Relaxed surfaces of AuPd5Ni25BGe30AsRh (Pm)

Miller indices refer to the conventional cell with roughly a = 10.8 Å, b = 6.9 Å, c = 11.9 Å, beta = 89.8°. A slab's termination, or an adsorbate's site, needn't be the most stable one. Unless it was free, the lattice is the bulk crystal's, which may come from another functional.

A (011) slab (2 As, 2 Au, 2 B, 60 Ge, 50 Ni, 10 Pd and 2 Rh atoms), relaxed in r2SCAN with the first 49 atoms held:
128
Lattice="10.7973 0 0 0.0442 13.7146 0 0 0 25.422" pbc="T T F"
Ge 9.077 12.372 10.388
Ni 2.6 3.444 11.05
Ni 8.025 3.427 11.04
Ni 5.348 0.05 11.071
Ni 10.767 0.079 11.116
Ni 5.335 6.907 11.093
Ni 2.717 10.385 11.098
Ni 7.991 10.383 11.097
Pd 10.73 6.868 11.323
Ni 8.055 0.631 11.42
Rh 5.297 4.026 11.391
Ni 10.739 4.014 11.384
Ni 2.728 7.478 11.379
Pd 8.061 7.514 11.418
Ni 5.295 10.969 11.441
Ni 10.809 10.982 11.449
Ni 2.682 0.639 11.468
Ge 6.371 1.992 12.245
Ge 1.765 5.392 12.192
Ge 7.02 5.406 12.2
Ge 1.126 8.971 12.163
Ge 6.293 8.985 12.242
Ge 0.984 2.046 12.251
Ge 1.666 12.376 12.267
Ge 6.994 12.359 12.257
Ge 4.317 0.304 13.23
Ge 9.71 0.321 13.24
Ge 9.093 3.625 13.168
B 9.474 7.034 13.155
As 4.299 7.179 13.24
Ge 9.077 10.735 13.18
Ge 3.656 3.703 13.251
Ge 3.692 10.634 13.267
Pd 10.73 5.353 13.905
Ni 8.003 1.692 14.044
Pd 8.143 8.519 14.026
Ni 2.62 1.703 14.051
Ni 5.335 5.172 14.051
Ni 2.701 8.604 14.077
Ni 5.392 12.011 14.062
Ni 10.811 12.064 14.065
Ni 5.285 2.253 14.373
Ni 10.735 2.283 14.391
Ni 2.728 5.7 14.41
Pd 8.061 5.752 14.422
Ni 5.327 9.187 14.418
Au 10.813 9.189 14.419
Ni 2.726 12.644 14.383
Ni 8.1 12.598 14.399
Ge 8.878 0.454 7.162
Ge 4.337 3.637 7.329
Ge 8.993 6.944 7.339
As 4.424 10.549 7.308
Ge 3.58 0.235 7.378
Ge 9.776 3.622 7.386
Ge 3.607 7.09 7.358
B 9.689 10.497 7.889
Pd 10.71 8.617 8.097
Pd 8.122 11.901 8.146
Au 10.78 12.507 8.052
Ni 10.695 1.617 8.25
Ni 2.674 5.034 8.239
Ni 8.074 4.985 8.247
Ni 5.283 8.504 8.246
Ni 5.266 1.614 8.251
Ni 2.762 11.909 8.254
Ni 2.722 2.29 8.442
Ni 5.21 5.668 8.418
Pd 8.087 9.158 8.373
Ni 8.112 2.307 8.514
Ni 10.692 5.677 8.475
Ni 2.816 9.156 8.457
Ni 5.263 12.6 8.481
Ge 6.335 3.661 9.114
Ge 6.934 7.025 9.091
Ge 1.645 7.103 9.125
Ge 1.623 0.319 9.205
Ge 6.984 0.305 9.165
Ge 0.988 3.665 9.16
Ge 1.123 10.542 9.245
Ge 6.263 10.582 9.209
Ge 9.119 5.372 10.246
Ge 4.245 2.009 10.281
Ge 9.691 2.019 10.292
Ge 3.683 5.491 10.254
Ge 4.308 8.909 10.307
Ge 3.714 12.388 10.31
Ge 9.767 9.028 10.399
Ge 1.595 3.73 15.144
Ge 6.911 3.657 15.145
Ge 0.996 0.313 15.153
Ge 6.395 0.295 15.156
Ge 6.991 10.617 15.187
Ge 1.155 7.114 15.303
Ge 6.325 7.202 15.254
Ge 1.709 10.755 15.277
Ge 9.056 2.012 16.262
Ge 3.637 2.153 16.268
Ge 4.325 5.544 16.317
Ge 3.697 9.003 16.331
Ge 4.333 12.359 16.289
Ge 9.774 12.372 16.309
Ge 9.798 5.733 16.409
Ge 9.112 8.991 16.558
Ni 2.554 0.079 16.942
Ni 7.988 0.033 16.967
Ni 5.396 3.538 16.995
Ni 7.923 7.01 17.036
Ni 5.447 10.373 17.011
Pd 0.017 3.513 17.107
Ni 2.657 6.98 17.09
Ni 0.115 10.398 17.085
Ni 0.003 0.706 17.193
Rh 5.346 0.734 17.25
Ni 2.628 4.194 17.187
Ni 8.041 11.033 17.19
Pd 8.019 4.233 17.26
Ni 5.355 7.642 17.267
Ni 0.11 7.681 17.302
Ni 2.68 11.035 17.313
Ge 1.766 2.055 18.123
Ge 7.085 2.103 18.145
Ge 6.37 12.375 18.073
Ge 0.989 12.453 18.1
Ge 1.035 5.645 18.211
Ge 6.216 5.637 18.158
Ge 1.777 9.032 18.194
Ge 7.025 9.025 18.171

A (011) slab (2 As, 2 Au, 2 B, 60 Ge, 50 Ni, 10 Pd and 2 Rh atoms), relaxed in r2SCAN with the first 64 atoms held:
128
Lattice="10.7973 0 0 0.0442 13.7146 0 0 0 25.422" pbc="T T F"
Ge 8.878 0.454 5.912
Ge 3.58 0.235 6.128
Ge 4.337 3.637 6.079
Ge 9.776 3.622 6.136
Ge 8.993 6.944 6.089
Ge 3.607 7.09 6.108
As 4.424 10.549 6.058
B 9.689 10.497 6.639
Pd 10.71 8.617 6.847
Au 10.78 12.507 6.802
Pd 8.122 11.901 6.896
Ni 5.266 1.614 7.001
Ni 10.695 1.617 7
Ni 2.674 5.034 6.989
Ni 8.074 4.985 6.997
Ni 5.283 8.504 6.996
Ni 2.762 11.909 7.004
Pd 8.087 9.158 7.123
Ni 2.722 2.29 7.192
Ni 5.21 5.668 7.168
Ni 10.692 5.677 7.225
Ni 2.816 9.156 7.207
Ni 5.263 12.6 7.231
Ni 8.112 2.307 7.264
Ge 6.934 7.025 7.841
Ge 6.984 0.305 7.915
Ge 0.988 3.665 7.91
Ge 6.335 3.661 7.864
Ge 1.645 7.103 7.875
Ge 1.623 0.319 7.955
Ge 1.123 10.542 7.995
Ge 6.263 10.582 7.959
Ge 4.245 2.009 9.031
Ge 9.691 2.019 9.042
Ge 9.119 5.372 8.996
Ge 3.683 5.491 9.004
Ge 4.308 8.909 9.057
Ge 9.767 9.028 9.149
Ge 3.714 12.388 9.06
Ge 9.077 12.372 9.138
Ni 5.348 0.05 9.821
Ni 2.6 3.444 9.8
Ni 8.025 3.427 9.79
Ni 5.335 6.907 9.843
Ni 2.717 10.385 9.848
Ni 7.991 10.383 9.847
Ni 10.767 0.079 9.866
Rh 5.297 4.026 10.141
Ni 10.739 4.014 10.134
Pd 10.73 6.868 10.073
Ni 2.728 7.478 10.129
Ni 2.682 0.639 10.218
Ni 8.055 0.631 10.17
Pd 8.061 7.514 10.168
Ni 5.295 10.969 10.191
Ni 10.809 10.982 10.199
Ge 1.765 5.392 10.942
Ge 1.126 8.971 10.913
Ge 0.984 2.046 11.001
Ge 6.371 1.992 10.995
Ge 7.02 5.406 10.95
Ge 6.293 8.985 10.992
Ge 1.666 12.376 11.017
Ge 6.994 12.359 11.007
Ge 9.091 3.701 11.925
B 9.516 7.136 11.94
Ge 9.086 10.772 11.94
Ge 4.31 0.376 11.98
Ge 9.684 0.386 12
Ge 3.688 3.755 12.003
As 4.294 7.238 11.987
Ge 3.685 10.699 12.023
Pd 10.738 5.423 12.67
Ni 2.636 1.791 12.829
Ni 8.016 1.781 12.839
Ni 5.333 5.256 12.835
Pd 8.126 8.596 12.815
Ni 5.372 12.097 12.828
Ni 10.786 12.139 12.82
Ni 2.698 8.682 12.855
Ni 5.279 2.312 13.119
Ni 10.709 2.359 13.117
Ni 2.774 5.752 13.107
Pd 8.089 5.828 13.133
Ni 5.289 9.236 13.127
Ni 8.103 12.639 13.141
Ni 2.744 12.708 13.101
Au 10.776 9.165 13.167
Ge 0.998 0.382 13.887
Ge 6.402 0.355 13.903
Ge 6.906 3.736 13.898
Ge 1.596 3.797 13.891
Ge 6.958 10.672 13.932
Ge 6.324 7.258 14.006
Ge 1.674 10.803 13.993
Ge 1.212 7.146 14.076
Ge 9.063 2.088 15.028
Ge 3.64 2.23 15.031
Ge 4.327 12.432 15.039
Ge 4.315 5.615 15.085
Ge 3.697 9.07 15.086
Ge 9.77 12.44 15.055
Ge 9.797 5.802 15.157
Ge 9.107 9.06 15.34
Ni 7.987 0.105 15.711
Ni 2.55 0.153 15.679
Ni 5.4 3.611 15.752
Ni 7.921 7.076 15.779
Ni 5.438 10.444 15.765
Ni 0.113 10.467 15.822
Ni 0.006 0.773 15.936
Pd 0.02 3.587 15.86
Ni 2.624 4.262 15.948
Ni 2.666 7.052 15.893
Ni 8.03 11.106 15.925
Rh 5.347 0.804 15.995
Pd 8.021 4.303 16.016
Ni 5.354 7.709 16.022
Ni 0.12 7.75 16.04
Ni 2.666 11.108 16.029
Ge 6.368 12.446 16.823
Ge 0.989 12.522 16.841
Ge 1.762 2.119 16.874
Ge 7.084 2.172 16.896
Ge 6.22 5.709 16.915
Ge 1.774 9.116 16.944
Ge 7.016 9.097 16.926
Ge 1.024 5.713 16.976

A (011) slab (2 As, 2 Au, 2 B, 60 Ge, 50 Ni, 10 Pd and 2 Rh atoms), relaxed in r2SCAN with the first 64 atoms held:
128
Lattice="10.7973 0 0 0.0442 13.7146 0 0 0 25.422" pbc="T T F"
Ge 1.766 2.055 6.049
Ge 7.085 2.103 6.027
Ge 1.035 5.645 5.961
Ge 6.216 5.637 6.014
Ge 1.777 9.032 5.978
Ge 7.025 9.025 6.001
Ge 6.37 12.375 6.099
Ge 0.989 12.453 6.072
Rh 5.346 0.734 6.922
Pd 8.019 4.233 6.912
Ni 5.355 7.642 6.905
Ni 0.11 7.681 6.87
Ni 2.68 11.035 6.859
Ni 0.003 0.706 6.979
Ni 2.628 4.194 6.985
Ni 8.041 11.033 6.982
Pd 0.017 3.513 7.065
Ni 2.657 6.98 7.082
Ni 7.923 7.01 7.136
Ni 0.115 10.398 7.087
Ni 7.988 0.033 7.205
Ni 2.554 0.079 7.23
Ni 5.396 3.538 7.177
Ni 5.447 10.373 7.161
Ge 9.112 8.991 7.614
Ge 9.798 5.733 7.763
Ge 3.697 9.003 7.841
Ge 9.056 2.012 7.91
Ge 3.637 2.153 7.904
Ge 4.325 5.544 7.855
Ge 4.333 12.359 7.883
Ge 9.774 12.372 7.863
Ge 1.155 7.114 8.869
Ge 6.325 7.202 8.918
Ge 1.709 10.755 8.895
Ge 0.996 0.313 9.019
Ge 6.395 0.295 9.016
Ge 1.595 3.73 9.028
Ge 6.911 3.657 9.027
Ge 6.991 10.617 8.985
Ni 5.285 2.253 9.799
Ni 10.735 2.283 9.781
Ni 2.728 5.7 9.762
Pd 8.061 5.752 9.75
Ni 5.327 9.187 9.754
Au 10.813 9.189 9.753
Ni 2.726 12.644 9.789
Ni 8.1 12.598 9.773
Ni 2.62 1.703 10.121
Ni 8.003 1.692 10.128
Ni 5.335 5.172 10.121
Pd 8.143 8.519 10.146
Ni 2.701 8.604 10.095
Ni 5.392 12.011 10.11
Ni 10.811 12.064 10.107
Pd 10.73 5.353 10.267
Ge 4.317 0.304 10.942
Ge 9.71 0.321 10.932
Ge 3.656 3.703 10.921
As 4.299 7.179 10.932
Ge 3.692 10.634 10.905
Ge 9.093 3.625 11.004
B 9.474 7.034 11.017
Ge 9.077 10.735 10.992
Ge 6.368 1.933 11.927
Ge 0.994 1.978 11.919
Ge 6.32 8.93 11.937
Ge 1.642 12.295 11.915
Ge 6.993 12.306 11.93
Ge 1.76 5.34 11.977
Ge 7.005 5.33 11.966
Ge 1.115 8.914 12.009
Ni 2.648 0.541 12.738
Ni 8.027 0.57 12.788
Rh 5.297 3.943 12.811
Ni 10.771 3.93 12.801
Pd 10.744 6.822 12.804
Ni 2.703 7.41 12.815
Pd 8.051 7.414 12.763
Ni 5.324 10.885 12.778
Ni 10.796 10.904 12.844
Ni 0.001 0.007 13.019
Ni 2.667 10.342 13.038
Ni 2.578 3.392 13.086
Ni 8.01 3.366 13.106
Ni 5.364 6.869 13.051
Ni 7.993 10.334 13.074
Ni 5.404 13.709 13.092
Ge 9.746 8.944 13.788
Ge 9.106 12.339 13.752
Ge 4.218 1.94 13.888
Ge 9.694 1.952 13.869
Ge 9.143 5.3 13.912
Ge 3.694 5.443 13.909
Ge 4.288 8.862 13.854
Ge 3.721 12.317 13.863
Ge 1.618 0.244 14.979
Ge 6.98 0.229 15.018
Ge 0.995 3.593 15.014
Ge 1.128 10.465 14.969
Ge 6.272 10.503 14.983
Ge 6.34 3.583 15.067
Ge 1.642 7.026 15.051
Ge 6.936 6.95 15.081
Ni 8.118 2.23 15.644
Ni 2.719 2.215 15.739
Ni 5.213 5.591 15.749
Ni 10.692 5.601 15.699
Ni 2.819 9.076 15.725
Ni 5.262 12.524 15.692
Pd 8.091 9.079 15.817
Ni 5.259 1.539 15.914
Ni 10.694 1.547 15.92
Ni 8.081 4.911 15.908
Ni 2.681 4.959 15.925
Ni 5.279 8.424 15.912
Ni 2.772 11.836 15.928
Pd 8.138 11.826 15.999
Pd 10.71 8.529 16.084
Au 10.787 12.438 16.148
B 9.702 10.421 16.279
Ge 3.582 0.162 16.801
Ge 9.774 3.548 16.783
Ge 4.339 3.562 16.844
Ge 8.99 6.862 16.841
Ge 3.613 7.008 16.815
As 4.429 10.466 16.867
Ge 8.88 0.38 17.006

A (011) slab with H2O added as an adsorbate (2 As, 2 Au, 2 B, 60 Ge, 2 H, 50 Ni, 1 O, 10 Pd and 2 Rh atoms), relaxed in r2SCAN with the first 64 atoms held:
131
Lattice="10.7973 0 0 0.0442 13.7146 0 0 0 25.422" pbc="T T F"
Ge 1.766 2.055 6.049
Ge 7.085 2.103 6.027
Ge 1.035 5.645 5.961
Ge 6.216 5.637 6.014
Ge 1.777 9.032 5.978
Ge 7.025 9.025 6.001
Ge 6.37 12.375 6.099
Ge 0.989 12.453 6.072
Rh 5.346 0.734 6.922
Pd 8.019 4.233 6.912
Ni 5.355 7.642 6.905
Ni 0.11 7.681 6.87
Ni 2.68 11.035 6.859
Ni 0.003 0.706 6.979
Ni 2.628 4.194 6.985
Ni 8.041 11.033 6.982
Pd 0.017 3.513 7.065
Ni 2.657 6.98 7.082
Ni 7.923 7.01 7.136
Ni 0.115 10.398 7.087
Ni 7.988 0.033 7.205
Ni 2.554 0.079 7.23
Ni 5.396 3.538 7.177
Ni 5.447 10.373 7.161
Ge 9.112 8.991 7.614
Ge 9.798 5.733 7.763
Ge 3.697 9.003 7.841
Ge 9.056 2.012 7.91
Ge 3.637 2.153 7.904
Ge 4.325 5.544 7.855
Ge 4.333 12.359 7.883
Ge 9.774 12.372 7.863
Ge 1.155 7.114 8.869
Ge 6.325 7.202 8.918
Ge 1.709 10.755 8.895
Ge 0.996 0.313 9.019
Ge 6.395 0.295 9.016
Ge 1.595 3.73 9.028
Ge 6.911 3.657 9.027
Ge 6.991 10.617 8.985
Ni 5.285 2.253 9.799
Ni 10.735 2.283 9.781
Ni 2.728 5.7 9.762
Pd 8.061 5.752 9.75
Ni 5.327 9.187 9.754
Au 10.813 9.189 9.753
Ni 2.726 12.644 9.789
Ni 8.1 12.598 9.773
Ni 2.62 1.703 10.121
Ni 8.003 1.692 10.128
Ni 5.335 5.172 10.121
Pd 8.143 8.519 10.146
Ni 2.701 8.604 10.095
Ni 5.392 12.011 10.11
Ni 10.811 12.064 10.107
Pd 10.73 5.353 10.267
Ge 4.317 0.304 10.942
Ge 9.71 0.321 10.932
Ge 3.656 3.703 10.921
As 4.299 7.179 10.932
Ge 3.692 10.634 10.905
Ge 9.093 3.625 11.004
B 9.474 7.034 11.017
Ge 9.077 10.735 10.992
Ge 6.37 1.926 11.925
Ge 0.992 1.975 11.92
Ge 6.317 8.932 11.935
Ge 1.64 12.295 11.914
Ge 6.991 12.304 11.924
Ge 1.756 5.339 11.979
Ge 7.005 5.33 11.963
Ge 1.115 8.918 12.012
Ni 2.651 0.546 12.73
Ni 8.031 0.567 12.783
Rh 5.301 3.94 12.808
Ni 10.77 3.932 12.805
Pd 10.739 6.828 12.803
Ni 2.709 7.409 12.804
Pd 8.046 7.415 12.762
Ni 5.321 10.887 12.781
Ni 10.798 10.909 12.846
Ni 10.794 0.001 13.028
Ni 5.368 6.869 13.049
Ni 2.666 10.34 13.048
Ni 2.581 3.389 13.08
Ni 8.009 3.365 13.103
Ni 7.981 10.334 13.062
Ni 5.409 13.705 13.089
Ge 9.727 8.958 13.788
Ge 9.098 12.328 13.76
Ge 4.221 1.936 13.89
Ge 9.689 1.952 13.866
Ge 9.138 5.302 13.915
Ge 3.706 5.438 13.913
Ge 4.288 8.862 13.856
Ge 3.721 12.319 13.859
Ge 6.982 0.23 15.013
Ge 1.641 0.26 14.963
Ge 1.002 3.587 15.018
Ge 1.675 6.993 15.034
Ge 1.099 10.444 14.985
Ge 6.297 10.492 14.984
Ge 6.341 3.585 15.066
Ge 6.955 6.959 15.094
Ni 8.116 2.231 15.644
Ni 2.73 2.217 15.746
Ni 5.226 5.595 15.75
Ni 10.693 5.593 15.695
Ni 2.812 9.068 15.729
Ni 5.269 12.513 15.679
Pd 8.118 9.079 15.842
Ni 5.263 1.535 15.913
Ni 10.694 1.542 15.908
Ni 2.697 4.947 15.928
Ni 8.084 4.914 15.916
Ni 5.281 8.419 15.909
Ni 2.765 11.826 15.918
Pd 10.735 8.456 16.005
Pd 8.129 11.836 16.005
Au 10.784 12.456 16.069
B 9.706 10.419 16.58
Ge 3.589 0.151 16.803
Ge 9.779 3.543 16.778
Ge 3.621 7 16.831
Ge 4.357 3.559 16.859
Ge 9 6.863 16.868
As 4.426 10.463 16.855
Ge 8.879 0.375 16.999
O 9.959 10.346 18.191
H 10.746 10.866 18.432
H 10.085 9.416 18.46

A (011) slab with H2O added as an adsorbate (2 As, 2 Au, 2 B, 60 Ge, 2 H, 50 Ni, 1 O, 10 Pd and 2 Rh atoms), relaxed in r2SCAN with the first 64 atoms held:
131
Lattice="10.7973 0 0 0.0442 13.7146 0 0 0 25.422" pbc="T T F"
Ge 1.766 2.055 6.049
Ge 7.085 2.103 6.027
Ge 1.035 5.645 5.961
Ge 6.216 5.637 6.014
Ge 1.777 9.032 5.978
Ge 7.025 9.025 6.001
Ge 6.37 12.375 6.099
Ge 0.989 12.453 6.072
Rh 5.346 0.734 6.922
Pd 8.019 4.233 6.912
Ni 5.355 7.642 6.905
Ni 0.11 7.681 6.87
Ni 2.68 11.035 6.859
Ni 0.003 0.706 6.979
Ni 2.628 4.194 6.985
Ni 8.041 11.033 6.982
Pd 0.017 3.513 7.065
Ni 2.657 6.98 7.082
Ni 7.923 7.01 7.136
Ni 0.115 10.398 7.087
Ni 7.988 0.033 7.205
Ni 2.554 0.079 7.23
Ni 5.396 3.538 7.177
Ni 5.447 10.373 7.161
Ge 9.112 8.991 7.614
Ge 9.798 5.733 7.763
Ge 3.697 9.003 7.841
Ge 9.056 2.012 7.91
Ge 3.637 2.153 7.904
Ge 4.325 5.544 7.855
Ge 4.333 12.359 7.883
Ge 9.774 12.372 7.863
Ge 1.155 7.114 8.869
Ge 6.325 7.202 8.918
Ge 1.709 10.755 8.895
Ge 0.996 0.313 9.019
Ge 6.395 0.295 9.016
Ge 1.595 3.73 9.028
Ge 6.911 3.657 9.027
Ge 6.991 10.617 8.985
Ni 5.285 2.253 9.799
Ni 10.735 2.283 9.781
Ni 2.728 5.7 9.762
Pd 8.061 5.752 9.75
Ni 5.327 9.187 9.754
Au 10.813 9.189 9.753
Ni 2.726 12.644 9.789
Ni 8.1 12.598 9.773
Ni 2.62 1.703 10.121
Ni 8.003 1.692 10.128
Ni 5.335 5.172 10.121
Pd 8.143 8.519 10.146
Ni 2.701 8.604 10.095
Ni 5.392 12.011 10.11
Ni 10.811 12.064 10.107
Pd 10.73 5.353 10.267
Ge 4.317 0.304 10.942
Ge 9.71 0.321 10.932
Ge 3.656 3.703 10.921
As 4.299 7.179 10.932
Ge 3.692 10.634 10.905
Ge 9.093 3.625 11.004
B 9.474 7.034 11.017
Ge 9.077 10.735 10.992
Ge 6.365 1.932 11.927
Ge 0.993 1.973 11.919
Ge 6.332 8.934 11.936
Ge 1.637 12.294 11.914
Ge 6.996 12.303 11.929
Ge 1.761 5.339 11.976
Ge 7.009 5.333 11.969
Ge 1.107 8.914 12.011
Ni 2.648 0.542 12.737
Ni 8.026 0.572 12.785
Rh 5.294 3.948 12.814
Ni 10.771 3.929 12.797
Pd 10.747 6.818 12.8
Ni 2.7 7.415 12.817
Pd 8.061 7.421 12.773
Ni 5.325 10.888 12.775
Ni 10.79 10.902 12.841
Ni 10.795 0.006 13.022
Ni 5.368 6.865 13.04
Ni 2.67 10.334 13.03
Ni 2.575 3.389 13.082
Ni 8.006 3.367 13.103
Ni 8.009 10.324 13.08
Ni 5.404 13.705 13.087
Ge 4.302 8.861 13.842
Ge 9.763 8.929 13.847
Ge 9.101 12.337 13.753
Ge 4.216 1.938 13.89
Ge 9.688 1.952 13.869
Ge 9.143 5.299 13.909
Ge 3.689 5.448 13.913
Ge 3.72 12.316 13.862
Ge 1.133 10.482 14.943
Ge 1.615 0.243 14.979
Ge 6.97 0.241 15.012
Ge 0.991 3.594 15.012
Ge 6.264 10.509 14.979
Ge 6.332 3.584 15.068
Ge 1.626 7.041 15.055
Ge 6.924 6.953 15.072
Ni 8.114 2.237 15.645
Ni 2.714 2.216 15.739
Ni 5.206 5.593 15.747
Ni 10.683 5.603 15.697
Ni 2.825 9.088 15.682
Ni 5.257 12.528 15.695
Pd 8.07 9.084 15.832
Ni 5.25 1.544 15.92
Ni 10.69 1.547 15.916
Ni 8.076 4.908 15.9
Ni 2.673 4.963 15.924
Ni 5.276 8.427 15.911
Ni 2.765 11.842 15.93
Pd 8.116 11.841 16.004
Pd 10.704 8.588 16.153
Au 10.774 12.435 16.15
B 9.657 10.446 16.297
Ge 3.576 0.166 16.808
Ge 9.775 3.549 16.784
Ge 4.329 3.569 16.847
Ge 8.968 6.87 16.825
Ge 3.61 7.01 16.82
As 4.416 10.465 16.864
Ge 8.87 0.391 17.006
H 1.519 7.994 18.407
O 0.788 8.627 18.445
H 1.223 9.486 18.51

A (011) slab with H2O added as an adsorbate (2 As, 2 Au, 2 B, 60 Ge, 2 H, 50 Ni, 1 O, 10 Pd and 2 Rh atoms), relaxed in r2SCAN with the first 64 atoms held:
131
Lattice="10.7973 0 0 0.0442 13.7146 0 0 0 25.422" pbc="T T F"
Ge 8.878 0.454 5.912
Ge 3.58 0.235 6.128
Ge 4.337 3.637 6.079
Ge 9.776 3.622 6.136
Ge 8.993 6.944 6.089
Ge 3.607 7.09 6.108
As 4.424 10.549 6.058
B 9.689 10.497 6.639
Pd 10.71 8.617 6.847
Au 10.78 12.507 6.802
Pd 8.122 11.901 6.896
Ni 5.266 1.614 7.001
Ni 10.695 1.617 7
Ni 2.674 5.034 6.989
Ni 8.074 4.985 6.997
Ni 5.283 8.504 6.996
Ni 2.762 11.909 7.004
Pd 8.087 9.158 7.123
Ni 2.722 2.29 7.192
Ni 5.21 5.668 7.168
Ni 10.692 5.677 7.225
Ni 2.816 9.156 7.207
Ni 5.263 12.6 7.231
Ni 8.112 2.307 7.264
Ge 6.934 7.025 7.841
Ge 6.984 0.305 7.915
Ge 0.988 3.665 7.91
Ge 6.335 3.661 7.864
Ge 1.645 7.103 7.875
Ge 1.623 0.319 7.955
Ge 1.123 10.542 7.995
Ge 6.263 10.582 7.959
Ge 4.245 2.009 9.031
Ge 9.691 2.019 9.042
Ge 9.119 5.372 8.996
Ge 3.683 5.491 9.004
Ge 4.308 8.909 9.057
Ge 9.767 9.028 9.149
Ge 3.714 12.388 9.06
Ge 9.077 12.372 9.138
Ni 5.348 0.05 9.821
Ni 2.6 3.444 9.8
Ni 8.025 3.427 9.79
Ni 5.335 6.907 9.843
Ni 2.717 10.385 9.848
Ni 7.991 10.383 9.847
Ni 10.767 0.079 9.866
Rh 5.297 4.026 10.141
Ni 10.739 4.014 10.134
Pd 10.73 6.868 10.073
Ni 2.728 7.478 10.129
Ni 2.682 0.639 10.218
Ni 8.055 0.631 10.17
Pd 8.061 7.514 10.168
Ni 5.295 10.969 10.191
Ni 10.809 10.982 10.199
Ge 1.765 5.392 10.942
Ge 1.126 8.971 10.913
Ge 0.984 2.046 11.001
Ge 6.371 1.992 10.995
Ge 7.02 5.406 10.95
Ge 6.293 8.985 10.992
Ge 1.666 12.376 11.017
Ge 6.994 12.359 11.007
Ge 9.083 3.691 11.92
B 9.485 7.096 11.907
Ge 9.1 10.776 11.936
Ge 4.317 0.378 11.972
Ge 9.69 0.381 11.998
Ge 3.688 3.76 12.005
As 4.287 7.25 11.995
Ge 3.676 10.708 12.029
Pd 10.729 5.414 12.656
Ni 2.64 1.79 12.827
Ni 8.011 1.771 12.836
Ni 5.332 5.261 12.833
Pd 8.167 8.59 12.807
Ni 5.37 12.092 12.824
Ni 10.806 12.137 12.832
Ni 2.708 8.7 12.894
Ni 5.272 2.312 13.12
Ni 10.706 2.365 13.112
Ni 2.773 5.76 13.116
Pd 8.08 5.822 13.134
Ni 5.293 9.243 13.125
Ni 8.11 12.646 13.132
Ni 2.748 12.729 13.085
Au 0.03 9.253 13.197
Ge 6.393 0.348 13.903
Ge 0.995 0.388 13.878
Ge 6.9 3.731 13.902
Ge 1.593 3.799 13.888
Ge 6.976 10.676 13.912
Ge 1.173 7.16 14.033
Ge 6.329 7.271 14.006
Ge 1.728 10.863 14.103
Ge 9.044 2.098 15.019
Ge 3.637 2.232 15.031
Ge 4.309 12.419 15.029
Ge 9.76 12.453 15.033
Ge 4.321 5.621 15.086
Ge 9.782 5.778 15.138
Ge 3.699 9.08 15.12
Ge 9.09 9.07 15.302
Ni 7.979 0.113 15.701
Ni 2.538 0.158 15.668
Ni 5.472 10.436 15.727
Pd 0.014 3.581 15.849
Ni 5.393 3.612 15.755
Ni 2.638 7.045 15.841
Ni 7.929 7.077 15.775
Ni 10.787 0.797 15.911
Ni 2.619 4.27 15.937
Ni 0.094 10.477 15.862
Ni 8.045 11.107 15.915
Rh 5.333 0.797 15.997
Pd 8.008 4.297 16.023
Ni 0.061 7.725 15.996
Ni 5.367 7.72 16.027
Ni 2.67 11.111 16.197
Ge 6.386 12.444 16.817
Ge 0.905 12.559 16.849
Ge 1.757 2.119 16.874
Ge 7.069 2.162 16.901
Ge 6.224 5.72 16.92
Ge 1.698 9.032 16.924
Ge 7.033 9.104 16.944
Ge 1.006 5.706 16.968
O 3.445 11.37 18.244
H 3.993 12.17 18.2
H 4.081 10.653 18.375
